Relaxed crystal structures

LaRhTe (P213), relaxed in r2SCAN:
{"group": "P2_13", "cell": {"a": 6.779}, "sites": [["La", "4a", 0.1092, 0.1092, 0.1092], ["Rh", "4a", 0.4706, 0.4706, 0.4706], ["Te", "4a", 0.8289, 0.8289, 0.8289]]}
